Relaxed structures from a DFT study of Cr on W's site beside an adatom of H in free-standing monolayer 2H-WSe2

They can include metastable forms and reference structures, such as a clean host or a free molecule. Learned potentials proposed many of the starting structures, and made any amorphous part.

A slab (CrHSe72W35, charge +1, net moment 2 μB), relaxed in HSE06:
109
Lattice="19.7233 0 0 -9.8616 17.0809 0 0 0 19" pbc="T T F"
Se 3.315 1.911 7.214
Se 6.593 1.901 7.243
Se 0.003 1.975 7.208
Se -1.656 4.777 7.245
Se 1.656 4.786 7.23
Se 4.942 4.76 7.241
Se 3.292 7.608 7.249
Se -8.163 16.092 7.186
Se -4.9 16.122 7.232
Se 9.871 1.899 7.26
Se 13.157 1.894 7.289
Se 16.441 1.851 7.321
Se 8.228 4.749 7.255
Se 11.509 4.742 7.271
Se 14.79 4.735 7.272
Se -3.294 7.596 7.266
Se -0.001 7.608 7.251
Se 6.58 7.597 7.261
Se 9.863 7.593 7.268
Se 13.146 7.59 7.268
Se -4.934 10.435 7.264
Se -1.644 10.442 7.259
Se 1.645 10.446 7.264
Se 4.93 10.44 7.272
Se 8.216 10.44 7.286
Se 11.498 10.436 7.276
Se -6.574 13.268 7.26
Se -3.282 13.279 7.255
Se 0.004 13.286 7.263
Se 3.292 13.288 7.294
Se 6.566 13.284 7.309
Se 9.825 13.288 7.313
Se -1.631 16.13 7.253
Se 1.647 16.131 7.279
Se 4.917 16.115 7.304
Se 8.246 16.149 7.495
Cr 0.245 0.106 8.752
W 3.317 0.011 8.874
W 6.584 0.001 8.906
W 9.856 0.005 8.927
W 11.502 2.844 8.936
W -1.631 2.904 8.921
W 1.671 2.876 8.872
W 4.94 2.854 8.894
W 8.224 2.85 8.916
W -0.001 5.708 8.907
W 3.296 5.71 8.905
W 6.579 5.693 8.915
W 9.863 5.694 8.927
W 13.153 5.694 8.934
W 16.43 5.694 8.928
W -1.643 8.546 8.921
W 1.645 8.542 8.918
W 4.93 8.537 8.925
W 8.218 8.534 8.935
W 11.505 8.535 8.934
W 14.788 8.543 8.929
W -3.288 11.386 8.923
W -0.003 11.389 8.926
W 3.283 11.378 8.939
W 13.15 11.38 8.931
W -8.209 14.22 8.927
W -4.926 14.234 8.91
W -1.643 14.234 8.92
W 1.632 14.231 8.941
W 14.798 2.852 8.953
W 6.56 11.371 8.953
W 9.865 11.378 8.954
W 4.922 14.23 8.979
W 8.176 14.152 9.031
W 3.278 17.077 8.958
W 6.474 17.051 9.026
Se 0.009 1.882 10.486
Se 3.295 1.899 10.544
Se -8.235 16.159 10.516
Se 6.572 1.901 10.567
Se 9.851 1.901 10.592
Se 13.139 1.909 10.61
Se 16.456 1.918 10.615
Se 4.932 4.743 10.568
Se 8.216 4.743 10.583
Se 11.502 4.747 10.593
Se -1.634 4.781 10.592
Se 1.654 4.751 10.56
Se 14.793 4.757 10.604
Se -3.286 7.598 10.587
Se 0.003 7.596 10.58
Se 3.285 7.588 10.582
Se 6.571 7.58 10.588
Se 9.862 7.584 10.596
Se 13.151 7.591 10.596
Se -4.927 10.439 10.592
Se -1.646 10.44 10.588
Se 1.632 10.429 10.591
Se 4.913 10.411 10.604
Se 8.217 10.417 10.609
Se 11.517 10.425 10.604
Se -6.558 13.287 10.585
Se -3.29 13.288 10.58
Se -0.016 13.281 10.594
Se 3.258 13.266 10.613
Se 9.896 13.263 10.63
Se -4.931 16.141 10.562
Se -1.653 16.134 10.582
Se 1.613 16.131 10.603
Se 6.522 13.214 10.659
Se 4.843 16.111 10.668
Se 8.116 16.057 10.777
H 7.194 15.527 11.814

A slab (CrHSe72W35, charge +1), relaxed in HSE06:
109
Lattice="19.7233 0 0 -9.8616 17.0809 0 0 0 19" pbc="T T F"
Se 9.863 1.898 7.749
Se 8.218 4.745 7.749
Se 6.574 7.591 7.75
Se 9.862 7.59 7.748
Se 8.216 10.435 7.75
Se 11.504 10.435 7.75
Se -6.568 13.281 7.743
Se -0.001 13.283 7.749
Se 6.564 13.279 7.75
Se -4.929 16.128 7.749
Se -1.645 16.132 7.75
Se 3.281 1.901 7.775
Se 6.574 1.899 7.753
Se 13.152 1.897 7.764
Se 16.452 1.897 7.812
Se -1.639 4.744 7.803
Se 4.928 4.749 7.76
Se 11.509 4.745 7.754
Se 14.799 4.74 7.773
Se 1.639 4.757 7.775
Se -3.287 7.588 7.766
Se 0.001 7.591 7.771
Se 3.288 7.59 7.76
Se 13.149 7.587 7.753
Se -4.932 10.435 7.75
Se -1.644 10.435 7.754
Se 1.643 10.436 7.752
Se 4.929 10.435 7.751
Se -3.287 13.283 7.751
Se 3.285 13.282 7.753
Se 9.858 13.284 7.761
Se -8.253 16.15 7.822
Se 1.643 16.131 7.753
Se 4.926 16.125 7.76
Se 8.239 16.141 7.823
Se 0.003 1.876 7.862
W 9.86 0.001 9.412
W 8.221 2.847 9.412
W 11.501 2.847 9.417
W 14.779 2.848 9.442
W 4.94 2.851 9.422
W -3.295 5.704 9.444
W 3.29 5.699 9.432
W 6.577 5.696 9.415
W 9.861 5.694 9.412
W 13.148 5.694 9.423
W -1.645 8.547 9.425
W 1.648 8.546 9.423
W 4.934 8.54 9.416
W 8.218 8.538 9.412
W 11.505 8.538 9.412
W 14.787 8.542 9.418
W -6.574 11.386 9.412
W -3.288 11.385 9.413
W -0.001 11.388 9.414
W 3.286 11.384 9.414
W 6.571 11.382 9.415
W 9.86 11.38 9.415
W -4.931 14.232 9.415
W -1.642 14.234 9.411
W 1.64 14.232 9.413
W 4.926 14.226 9.421
W 8.196 14.199 9.43
W 11.523 14.198 9.423
W -6.541 17.076 9.43
W -3.287 17.079 9.415
W 3.282 17.075 9.423
W 6.545 17.06 9.446
W -1.643 2.872 9.495
W 1.676 2.89 9.457
W 0.008 5.707 9.451
Cr 9.843 17.068 9.459
Se 0.152 1.779 11.131
Se 3.326 1.895 11.098
Se 6.587 1.896 11.078
Se 9.858 1.897 11.077
Se 13.124 1.891 11.089
Se 16.37 1.863 11.112
Se 8.221 4.745 11.075
Se 11.498 4.745 11.079
Se -1.65 4.844 11.131
Se 1.661 4.777 11.123
Se 4.945 4.751 11.085
Se 14.775 4.752 11.101
Se -3.298 7.617 11.091
Se 0.007 7.622 11.095
Se 3.296 7.604 11.086
Se 6.579 7.592 11.077
Se 9.861 7.59 11.074
Se 13.142 7.596 11.08
Se -4.933 10.441 11.077
Se -1.645 10.448 11.081
Se 1.644 10.446 11.08
Se 4.929 10.436 11.078
Se 8.216 10.431 11.076
Se 11.506 10.433 11.075
Se -6.559 13.272 11.088
Se -3.284 13.283 11.074
Se -0.003 13.285 11.076
Se 3.278 13.278 11.078
Se 6.556 13.266 11.093
Se 9.863 13.27 11.083
Se -8.224 16.115 11.057
Se -4.914 16.119 11.091
Se -1.642 16.13 11.075
Se 1.633 16.127 11.079
Se 4.904 16.107 11.1
Se 8.226 16.111 11.071
H -1.266 2.724 11.257

A slab (CrHSe72W35, charge +1, net moment 2 μB), relaxed in HSE06:
109
Lattice="19.7233 0 0 -9.8616 17.0809 0 0 0 19" pbc="T T F"
Se 9.865 13.253 7.649
Se -8.16 16.105 7.636
Se 6.568 1.904 7.711
Se 9.862 1.9 7.7
Se 13.161 1.904 7.707
Se 4.926 4.74 7.722
Se 8.217 4.74 7.699
Se 11.511 4.739 7.703
Se 14.804 4.735 7.724
Se -1.631 4.764 7.747
Se -3.284 7.587 7.712
Se 0 7.583 7.732
Se 3.284 7.59 7.703
Se 6.572 7.579 7.69
Se 9.863 7.577 7.684
Se 13.154 7.579 7.691
Se -4.923 10.428 7.683
Se -1.643 10.434 7.694
Se 1.637 10.433 7.694
Se 4.918 10.424 7.677
Se 8.211 10.417 7.67
Se 11.512 10.418 7.673
Se -6.553 13.263 7.667
Se -3.282 13.284 7.687
Se -0.005 13.284 7.689
Se 3.272 13.278 7.681
Se 6.545 13.252 7.661
Se -4.919 16.141 7.699
Se -1.644 16.136 7.696
Se 1.636 16.136 7.697
Se 4.897 16.126 7.678
Se 8.153 16.089 7.653
Se 3.255 1.927 7.761
Se 16.491 1.913 7.765
Se 1.637 4.75 7.753
Se 0 1.863 7.97
Cr 9.889 16.799 9.214
W 8.221 8.532 9.344
W 11.506 8.53 9.345
W 3.286 11.383 9.347
W 6.564 11.368 9.334
W 9.86 11.371 9.325
W 13.153 11.375 9.337
W -4.929 14.229 9.346
W 4.918 14.226 9.339
W 8.205 14.185 9.308
W 11.509 14.197 9.313
W 6.581 0.002 9.367
W 9.858 0.002 9.361
W 13.146 0.002 9.361
W 4.938 2.846 9.393
W 8.222 2.847 9.367
W 11.508 2.841 9.366
W 14.797 2.837 9.39
W -3.289 5.703 9.393
W 0.001 5.706 9.424
W 3.295 5.717 9.388
W 6.58 5.695 9.366
W 9.862 5.69 9.358
W 13.152 5.695 9.368
W 4.934 8.542 9.353
W 14.784 8.542 9.358
W -1.648 8.554 9.374
W 1.651 8.551 9.372
W -3.288 11.386 9.351
W -0.003 11.39 9.356
W -1.643 14.234 9.354
W 1.638 14.229 9.352
W 6.523 17.035 9.361
W -6.555 17.077 9.373
W 1.698 2.934 9.489
W -1.671 2.957 9.478
Se 8.209 16.109 10.936
Se 6.593 1.893 11.039
Se 9.863 1.895 11.028
Se 13.139 1.889 11.037
Se 8.225 4.747 11.027
Se 11.502 4.745 11.025
Se 14.778 4.746 11.045
Se 4.951 4.757 11.043
Se -3.304 7.622 11.035
Se 0.002 7.636 11.048
Se 3.305 7.625 11.036
Se 6.583 7.599 11.017
Se 9.862 7.592 11.013
Se 13.141 7.598 11.022
Se -4.937 10.444 11.013
Se 4.932 10.44 11.011
Se 8.219 10.433 10.997
Se 11.502 10.433 10.998
Se -1.649 10.456 11.026
Se 1.646 10.454 11.022
Se -6.581 13.273 10.997
Se -3.29 13.284 11.012
Se -0.002 13.286 11.018
Se 3.284 13.278 11.009
Se 6.57 13.264 10.993
Se 9.862 13.266 10.98
Se -8.227 16.115 10.971
Se -4.917 16.114 11.024
Se -1.64 16.126 11.025
Se 1.637 16.125 11.018
Se 4.896 16.1 11.028
Se 3.323 1.88 11.077
Se 16.434 1.865 11.06
Se -1.678 4.852 11.118
Se 1.691 4.851 11.111
H 0.017 0.816 11.242
Se 0.015 2.294 11.364

A slab (CrHSe72W35, charge +1, net moment 4 μB), relaxed in HSE06:
109
Lattice="19.7233 0 0 -9.8616 17.0809 0 0 0 19" pbc="T T F"
Se 0.008 2.077 7.141
Se 3.32 1.918 7.206
Se 6.596 1.899 7.244
Se -1.661 4.806 7.237
Se 1.669 4.823 7.217
Se 4.949 4.764 7.239
Se -0.001 7.625 7.248
Se 3.296 7.621 7.248
Se -6.556 13.251 7.24
Se -8.165 16.076 7.203
Se -4.903 16.125 7.231
Se 16.454 1.84 7.321
Se 9.874 1.895 7.264
Se 13.161 1.885 7.292
Se 8.231 4.744 7.256
Se 11.512 4.735 7.273
Se 14.792 4.729 7.272
Se -3.296 7.604 7.263
Se 6.581 7.594 7.265
Se 9.863 7.585 7.272
Se 13.148 7.583 7.267
Se -4.934 10.431 7.266
Se -1.645 10.449 7.26
Se 4.927 10.437 7.281
Se 8.207 10.428 7.293
Se 11.495 10.425 7.28
Se 1.644 10.453 7.268
Se -3.281 13.282 7.259
Se 0.004 13.288 7.269
Se 3.292 13.287 7.307
Se 6.554 13.265 7.317
Se 9.828 13.27 7.327
Se -1.631 16.13 7.255
Se 1.647 16.129 7.287
Se 4.921 16.106 7.319
Se 8.297 16.138 7.609
Cr 0.308 0.293 8.719
W 3.316 0.017 8.868
W 6.583 -0.001 8.908
W 9.855 0.003 8.933
W 8.226 2.847 8.918
W 11.508 2.839 8.939
W -1.624 2.929 8.902
W 1.681 2.916 8.854
W 4.941 2.857 8.89
W -3.294 5.704 8.925
W 0.004 5.724 8.9
W 3.304 5.724 8.902
W 6.583 5.69 8.917
W 9.865 5.686 8.93
W 13.156 5.689 8.934
W 4.93 8.534 8.93
W 8.217 8.525 8.941
W 11.51 8.524 8.936
W 14.787 8.539 8.93
W -1.645 8.554 8.921
W 1.646 8.55 8.92
W -3.289 11.386 8.924
W -0.006 11.391 8.931
W 3.28 11.376 8.95
W 13.151 11.38 8.932
W -4.936 14.232 8.91
W -1.643 14.238 8.924
W 11.545 14.161 8.92
W 14.804 2.844 8.951
W 6.554 11.357 8.968
W 9.857 11.355 8.961
W 1.63 14.231 8.95
W 4.922 14.22 8.997
W 6.473 17.039 9.041
W 3.277 17.075 8.966
W 8.143 14.092 9.062
Se 3.288 1.91 10.534
Se 0.025 1.95 10.491
Se -8.273 16.14 10.472
Se 6.57 1.901 10.566
Se 9.853 1.899 10.595
Se 13.146 1.908 10.614
Se 16.475 1.922 10.608
Se 4.933 4.744 10.566
Se 8.218 4.738 10.586
Se 11.506 4.742 10.595
Se -1.632 4.795 10.581
Se 1.662 4.775 10.555
Se 14.798 4.751 10.601
Se -3.286 7.602 10.588
Se 0.002 7.603 10.578
Se 3.284 7.592 10.586
Se 6.571 7.572 10.593
Se 9.865 7.574 10.599
Se 13.154 7.583 10.599
Se -4.927 10.435 10.592
Se -1.65 10.442 10.591
Se 1.627 10.431 10.598
Se 4.906 10.4 10.615
Se 8.213 10.399 10.621
Se 11.52 10.412 10.605
Se 9.912 13.237 10.634
Se -6.546 13.275 10.6
Se -3.294 13.291 10.579
Se -0.02 13.282 10.601
Se 3.25 13.262 10.625
Se -4.943 16.145 10.56
Se -1.657 16.134 10.588
Se 1.61 16.131 10.611
Se 6.499 13.183 10.697
Se 4.838 16.109 10.682
Se 8.116 16.03 10.772
H 7.229 15.553 11.859

A slab (CrHSe72W35, net moment 1 μB), relaxed in HSE06:
109
Lattice="19.7233 0 0 -9.8616 17.0809 0 0 0 19" pbc="T T F"
Se -0.003 1.948 7.218
Se 3.3 1.905 7.23
Se 6.587 1.898 7.246
Se 1.648 4.776 7.234
Se 4.938 4.755 7.246
Se -8.175 16.103 7.218
Se -4.901 16.119 7.234
Se 9.87 1.898 7.264
Se 13.154 1.894 7.287
Se 16.428 1.866 7.314
Se 8.225 4.748 7.259
Se 11.509 4.744 7.273
Se 14.791 4.737 7.281
Se -1.654 4.753 7.265
Se -3.291 7.592 7.27
Se -0.003 7.6 7.259
Se 3.29 7.603 7.255
Se 6.579 7.598 7.264
Se 9.863 7.594 7.273
Se 13.147 7.59 7.275
Se -4.932 10.434 7.27
Se -1.643 10.438 7.264
Se 1.646 10.444 7.266
Se 4.933 10.443 7.275
Se 8.218 10.444 7.287
Se 11.499 10.44 7.281
Se -6.572 13.271 7.265
Se -3.281 13.277 7.259
Se 0.006 13.284 7.266
Se 3.296 13.29 7.29
Se 6.574 13.292 7.309
Se 9.831 13.293 7.313
Se -1.632 16.128 7.256
Se 1.649 16.13 7.275
Se 4.937 16.128 7.309
Se 8.259 16.155 7.453
Cr 0.187 0.107 8.782
W 9.859 0 8.926
W 8.22 2.847 8.917
W 11.502 2.847 8.937
W -1.653 2.865 8.933
W 1.657 2.879 8.883
W 4.938 2.85 8.898
W -3.289 5.699 8.935
W 0.005 5.7 8.915
W 3.29 5.701 8.909
W 6.576 5.695 8.917
W 9.862 5.693 8.929
W 13.148 5.694 8.938
W -4.93 8.54 8.934
W -1.644 8.542 8.926
W 1.644 8.543 8.921
W 4.93 8.538 8.926
W 8.217 8.537 8.936
W 11.505 8.539 8.937
W -6.57 11.382 8.935
W -3.286 11.385 8.926
W -0.001 11.386 8.928
W 3.284 11.382 8.939
W -8.207 14.216 8.933
W -4.922 14.234 8.915
W -1.641 14.232 8.922
W 1.638 14.233 8.939
W -6.539 17.076 8.883
W -3.279 17.079 8.909
W 14.79 2.849 8.955
W 6.566 11.376 8.952
W 9.863 11.383 8.955
W 4.924 14.23 8.972
W 8.187 14.183 9.019
W 3.274 17.078 8.952
W 6.515 17.079 9.019
Se 0.015 1.872 10.516
Se 3.287 1.897 10.543
Se -8.233 16.157 10.516
Se 6.569 1.898 10.569
Se 9.851 1.898 10.589
Se 13.135 1.904 10.61
Se 16.441 1.929 10.627
Se 1.651 4.746 10.571
Se 4.929 4.739 10.569
Se 8.213 4.741 10.583
Se 11.5 4.746 10.596
Se -1.632 4.76 10.59
Se 14.791 4.756 10.605
Se -3.284 7.596 10.595
Se 0.003 7.591 10.582
Se 3.285 7.585 10.581
Se 6.57 7.582 10.589
Se 9.861 7.586 10.596
Se 13.15 7.592 10.598
Se -4.924 10.438 10.595
Se -1.644 10.438 10.589
Se 1.636 10.431 10.592
Se 4.917 10.418 10.601
Se 8.217 10.422 10.61
Se 11.515 10.431 10.604
Se 6.534 13.232 10.647
Se -6.555 13.286 10.59
Se -3.286 13.287 10.583
Se -0.01 13.282 10.592
Se 3.265 13.272 10.61
Se 9.892 13.273 10.627
Se -4.926 16.137 10.571
Se -1.65 16.132 10.581
Se 1.619 16.13 10.601
Se 4.865 16.123 10.646
Se 8.136 16.084 10.778
H 7.183 15.531 11.782

A slab (CrHSe72W35, net moment 1 μB), relaxed in HSE06:
109
Lattice="19.7233 0 0 -9.8616 17.0809 0 0 0 19" pbc="T T F"
Se 3.255 1.919 7.749
Se 6.566 1.902 7.705
Se 9.862 1.899 7.696
Se 13.158 1.902 7.705
Se 16.469 1.919 7.749
Se -1.634 4.741 7.743
Se 1.635 4.741 7.743
Se 4.923 4.738 7.714
Se 8.215 4.74 7.694
Se 11.509 4.74 7.694
Se 14.8 4.738 7.714
Se -3.282 7.587 7.698
Se 0 7.579 7.72
Se 3.283 7.586 7.698
Se 6.57 7.581 7.685
Se 9.862 7.581 7.68
Se 13.153 7.581 7.685
Se -4.921 10.429 7.676
Se -1.639 10.433 7.687
Se 1.64 10.433 7.687
Se 4.922 10.429 7.676
Se 8.212 10.425 7.668
Se 11.511 10.425 7.668
Se -6.55 13.264 7.659
Se -3.279 13.283 7.681
Se 0 13.284 7.685
Se 3.279 13.283 7.681
Se 6.551 13.264 7.659
Se 9.862 13.269 7.657
Se -8.174 16.108 7.657
Se -4.92 16.138 7.692
Se -1.641 16.135 7.691
Se 1.642 16.135 7.691
Se 4.92 16.138 7.692
Se 8.174 16.108 7.657
Se 0 1.85 7.921
Cr 9.862 16.848 9.234
W -4.933 8.542 9.348
W 4.933 8.542 9.348
W 8.218 8.536 9.338
W 11.506 8.535 9.338
W -6.568 11.377 9.331
W -3.285 11.385 9.343
W 0 11.388 9.349
W 3.285 11.385 9.343
W 6.568 11.377 9.331
W 9.862 11.375 9.322
W -8.197 14.198 9.312
W -4.926 14.225 9.34
W -1.641 14.233 9.347
W 1.641 14.233 9.347
W 4.926 14.225 9.34
W 8.197 14.198 9.313
W 6.582 -0.002 9.359
W 9.862 -0.002 9.355
W 13.141 -0.002 9.359
W 4.933 2.845 9.384
W 8.219 2.846 9.36
W 11.505 2.846 9.36
W 14.79 2.845 9.384
W -3.292 5.709 9.379
W 0 5.702 9.408
W 3.292 5.709 9.379
W 6.577 5.694 9.359
W 9.862 5.691 9.35
W 13.147 5.695 9.359
W -1.647 8.548 9.363
W 1.647 8.548 9.363
W -6.549 17.076 9.368
W 6.549 17.075 9.367
W -1.678 2.91 9.464
W 1.679 2.91 9.464
Se 6.588 1.891 11.03
Se 9.862 1.895 11.019
Se 13.135 1.891 11.029
Se 8.223 4.747 11.018
Se 11.501 4.747 11.017
Se 4.946 4.754 11.034
Se 14.778 4.754 11.034
Se -3.3 7.618 11.025
Se 0 7.626 11.037
Se 3.3 7.618 11.025
Se 6.581 7.599 11.01
Se 9.862 7.595 11.003
Se 13.143 7.599 11.01
Se -4.933 10.442 11.003
Se 4.934 10.442 11.003
Se 8.22 10.437 10.991
Se 11.503 10.437 10.991
Se -1.646 10.451 11.014
Se 1.646 10.451 11.014
Se -6.572 13.27 10.996
Se -3.286 13.281 11.005
Se 0 13.285 11.01
Se 3.287 13.281 11.005
Se 6.573 13.27 10.996
Se 9.862 13.276 10.972
Se -8.218 16.11 10.96
Se -4.913 16.111 11.018
Se -1.638 16.125 11.017
Se 1.639 16.125 11.017
Se 4.914 16.111 11.018
Se 8.218 16.111 10.96
Se 3.314 1.878 11.063
Se 16.41 1.878 11.063
Se -1.679 4.829 11.09
Se 1.679 4.829 11.09
H -0.002 0.773 11.251
Se 0 2.256 11.343

A slab (CrHSe72W35, net moment 3 μB), relaxed in HSE06:
109
Lattice="19.7233 0 0 -9.8616 17.0809 0 0 0 19" pbc="T T F"
Se -0.017 1.948 7.249
Se 3.312 1.905 7.237
Se -8.087 16.059 7.163
Se -4.864 16.112 7.24
Se 6.595 1.9 7.262
Se 9.868 1.9 7.286
Se 13.139 1.893 7.313
Se 16.413 1.875 7.349
Se 11.503 4.748 7.295
Se 14.781 4.742 7.302
Se -1.66 4.775 7.263
Se 1.648 4.767 7.255
Se 4.938 4.759 7.266
Se 8.223 4.753 7.279
Se -3.294 7.594 7.289
Se 0.001 7.597 7.281
Se 3.291 7.602 7.277
Se 6.578 7.603 7.286
Se 9.859 7.6 7.293
Se 13.143 7.595 7.293
Se -4.926 10.43 7.286
Se -1.637 10.433 7.283
Se 1.649 10.441 7.289
Se 4.932 10.445 7.3
Se 11.497 10.444 7.298
Se 8.215 10.453 7.313
Se -6.554 13.255 7.28
Se -3.266 13.269 7.273
Se 0.013 13.279 7.288
Se 3.296 13.289 7.322
Se 6.571 13.303 7.342
Se 9.825 13.307 7.332
Se -1.619 16.123 7.273
Se 1.644 16.128 7.303
Se 4.911 16.124 7.33
Se 8.268 16.206 7.574
Cr 0.382 0.059 8.762
W 4.941 2.848 8.913
W -1.679 2.918 8.943
W 1.665 2.863 8.895
W 8.22 2.852 8.937
W -0.004 5.692 8.933
W 3.287 5.7 8.929
W 6.575 5.698 8.938
W -1.643 8.54 8.946
W 1.647 8.539 8.944
W -3.279 11.38 8.945
W -8.188 14.22 8.936
W -4.905 14.229 8.926
W -1.635 14.228 8.942
W -6.504 17.068 8.884
W -3.261 17.077 8.924
W 9.857 0.001 8.95
W 11.494 2.85 8.961
W 14.768 2.857 8.98
W -3.29 5.699 8.953
W 9.858 5.699 8.951
W 13.142 5.702 8.958
W -4.933 8.541 8.953
W 4.928 8.538 8.95
W 8.216 8.543 8.959
W 11.502 8.545 8.957
W -6.564 11.374 8.952
W 0.001 11.382 8.951
W 3.283 11.378 8.966
W 6.56 11.381 8.979
W 9.867 11.394 8.974
W 1.634 14.231 8.967
W 4.918 14.237 9.008
W 3.261 17.077 8.985
W 8.185 14.179 9.053
W 6.434 17.077 9.066
Se -0.022 1.844 10.497
Se -8.167 16.143 10.541
Se 3.295 1.886 10.555
Se 6.571 1.898 10.586
Se 9.844 1.902 10.612
Se 13.119 1.909 10.639
Se 16.426 1.953 10.646
Se 1.647 4.728 10.584
Se 4.928 4.737 10.587
Se 8.21 4.745 10.604
Se -1.636 4.775 10.623
Se 11.494 4.754 10.617
Se 14.782 4.767 10.626
Se -3.286 7.597 10.613
Se 0.004 7.585 10.6
Se 3.284 7.58 10.605
Se 6.57 7.584 10.611
Se 9.859 7.592 10.617
Se 13.146 7.599 10.618
Se -4.92 10.437 10.615
Se -1.642 10.432 10.611
Se 1.635 10.425 10.617
Se 4.916 10.415 10.628
Se 8.22 10.43 10.63
Se 11.517 10.436 10.623
Se -6.544 13.283 10.598
Se -3.279 13.282 10.601
Se -0.011 13.276 10.617
Se 3.259 13.265 10.639
Se 9.905 13.286 10.644
Se -4.902 16.132 10.583
Se -1.646 16.128 10.604
Se 1.605 16.128 10.631
Se 6.532 13.232 10.679
Se 4.823 16.115 10.708
Se 8.118 16.101 10.781
H 7.23 15.553 11.837

A slab (CrHSe72W35, net moment 3 μB), relaxed in HSE06:
109
Lattice="19.7233 0 0 -9.8616 17.0809 0 0 0 19" pbc="T T F"
Se -8.1 16.056 7.622
Se 6.561 1.9 7.741
Se 9.856 1.9 7.734
Se 13.152 1.908 7.747
Se 8.208 4.739 7.733
Se 11.503 4.741 7.735
Se -3.283 7.592 7.742
Se 3.28 7.584 7.74
Se 6.565 7.578 7.724
Se 9.857 7.578 7.716
Se 13.151 7.581 7.724
Se -4.912 10.421 7.71
Se -1.633 10.431 7.726
Se 1.643 10.432 7.727
Se 4.922 10.427 7.713
Se 8.21 10.421 7.703
Se 11.514 10.416 7.7
Se -6.528 13.238 7.684
Se -3.266 13.276 7.713
Se 0.006 13.282 7.722
Se 3.283 13.282 7.72
Se 6.558 13.267 7.695
Se 9.869 13.256 7.679
Se -4.9 16.131 7.725
Se -1.636 16.132 7.726
Se 1.639 16.137 7.73
Se 4.898 16.132 7.707
Se 8.168 16.12 7.704
Se 3.239 1.917 7.786
Se 16.458 1.927 7.806
Se 1.622 4.736 7.794
Se 4.914 4.735 7.757
Se 14.795 4.749 7.757
Se -1.643 4.765 7.779
Se 0.001 7.579 7.768
Se -0.038 1.817 8.046
Cr 9.994 16.715 9.228
W -8.176 14.173 9.332
W 8.216 14.194 9.339
W 9.86 0 9.393
W 4.925 2.835 9.421
W 8.212 2.844 9.398
W 11.496 2.846 9.4
W 14.777 2.86 9.428
W -3.298 5.721 9.428
W 3.284 5.71 9.423
W 6.571 5.691 9.398
W 9.855 5.691 9.389
W 13.141 5.698 9.401
W 4.932 8.541 9.387
W 8.215 8.533 9.375
W 11.502 8.532 9.375
W 14.788 8.544 9.388
W -1.647 8.553 9.407
W 1.65 8.551 9.406
W -6.559 11.364 9.363
W -3.279 11.382 9.38
W 0.005 11.389 9.389
W 3.289 11.384 9.381
W 6.568 11.379 9.367
W 9.866 11.372 9.352
W -4.915 14.213 9.369
W -1.635 14.23 9.384
W 1.644 14.233 9.385
W 4.931 14.236 9.374
W -6.548 17.059 9.388
W -3.271 17.077 9.395
W 3.281 17.078 9.397
W 6.492 17.07 9.395
W 1.675 2.909 9.515
W -1.708 2.982 9.53
W -0.01 5.705 9.46
Se 6.579 7.597 11.049
Se 9.857 7.594 11.041
Se -4.929 10.441 11.042
Se 4.938 10.444 11.042
Se 8.222 10.438 11.024
Se 11.504 10.435 11.024
Se -6.559 13.254 11.025
Se -3.28 13.278 11.041
Se 0.005 13.286 11.049
Se 3.294 13.282 11.039
Se 6.587 13.28 11.025
Se 9.875 13.272 11
Se -8.188 16.069 11
Se -4.909 16.104 11.044
Se 8.224 16.144 10.963
Se 3.307 1.86 11.097
Se 6.583 1.887 11.067
Se 9.854 1.895 11.059
Se 13.125 1.893 11.069
Se 16.391 1.875 11.099
Se 4.94 4.746 11.072
Se 8.216 4.745 11.057
Se 11.492 4.748 11.057
Se 1.676 4.828 11.138
Se 14.767 4.765 11.082
Se -3.306 7.631 11.07
Se 0.003 7.635 11.082
Se 3.301 7.619 11.069
Se 13.137 7.603 11.05
Se -1.642 10.455 11.056
Se 1.651 10.454 11.056
Se -1.636 16.121 11.055
Se 1.637 16.126 11.053
Se 4.901 16.105 11.069
H -0.098 0.787 11.191
Se -1.693 4.871 11.166
Se -0.022 2.261 11.378
